Relaxed structures from a DFT study of CH4 adsorbed on bare hexagonal La2O3(0001)

They can include metastable forms and reference structures, such as a clean host or a free molecule. Learned potentials proposed many of the starting structures, and made any amorphous part.

A slab (CH4La36O54), relaxed in r2SCAN+rVV10 with the first 45 atoms held:
95
Lattice="11.7859 0 0 -5.893 10.2069 0 0 0 27" pbc="T T F"
O 1.963 1.134 5
O 5.891 1.134 5
O 9.82 1.134 5
O -0.001 4.536 5
O 3.927 4.536 5
O 7.856 4.536 5
O -1.966 7.938 5
O 1.963 7.938 5
O 5.891 7.938 5
La -0.001 2.267 5.603
La 3.928 2.267 5.603
La 7.856 2.267 5.603
La -1.965 5.67 5.603
La 1.963 5.67 5.603
La 5.892 5.67 5.603
La -3.93 9.072 5.603
La -0.001 9.072 5.603
La 3.928 9.072 5.603
O 3.926 0 7.106
O 7.855 0 7.106
O 11.784 0 7.106
O 1.962 3.402 7.106
O 5.891 3.402 7.106
O 9.819 3.402 7.106
O -0.002 6.805 7.106
O 3.926 6.805 7.106
O 7.855 6.805 7.106
La 1.96 1.131 8.585
La 5.888 1.131 8.585
La 9.817 1.131 8.585
La -0.005 4.533 8.585
La 3.924 4.533 8.585
La 7.853 4.533 8.585
La -1.969 7.936 8.585
La 1.96 7.936 8.585
La 5.888 7.936 8.585
O -0.004 2.265 9.241
O 3.924 2.265 9.241
O 7.853 2.265 9.241
O -1.968 5.668 9.241
O 1.96 5.668 9.241
O 5.889 5.668 9.241
O -3.933 9.07 9.241
O -0.004 9.07 9.241
O 3.924 9.07 9.241
O 1.959 1.132 11.026
O 5.888 1.132 11.027
O 9.818 1.132 11.028
O -0.004 4.533 11.028
O 3.924 4.534 11.027
O 7.853 4.534 11.021
O -1.969 7.938 11.028
O 1.959 7.937 11.026
O 5.889 7.937 11.028
La -0.002 2.265 11.685
La 3.922 2.265 11.685
La 7.853 2.268 11.68
La -1.971 5.668 11.681
La 1.96 5.669 11.681
La 5.891 5.668 11.68
La -3.933 9.073 11.686
La -0.005 9.071 11.681
La 3.924 9.071 11.681
O 3.924 0 13.162
O 1.961 3.401 13.163
O 5.894 3.404 13.158
O 9.811 3.406 13.157
O -0.004 6.802 13.163
O 3.923 6.804 13.162
O 7.854 6.794 13.157
O 1.96 10.204 13.162
O 5.887 10.204 13.163
La 1.961 1.132 14.692
La 5.892 1.132 14.656
La 9.813 1.131 14.656
La -0.006 4.539 14.657
La 3.924 4.539 14.657
La 7.852 4.535 14.663
La -1.967 7.935 14.657
La 1.959 7.937 14.666
La 5.884 7.936 14.658
O -0.016 2.272 15.258
O 3.935 2.272 15.259
O 7.853 2.266 15.265
O -1.968 5.67 15.267
O 1.959 5.669 15.268
O 5.888 5.67 15.265
O -3.933 9.06 15.256
O -0.005 9.072 15.267
O 3.924 9.072 15.268
H 1.066 1.541 17.529
H 2.856 1.548 17.561
H 1.962 0.024 17.816
C 1.955 1.1 17.985
H 1.934 1.303 19.054
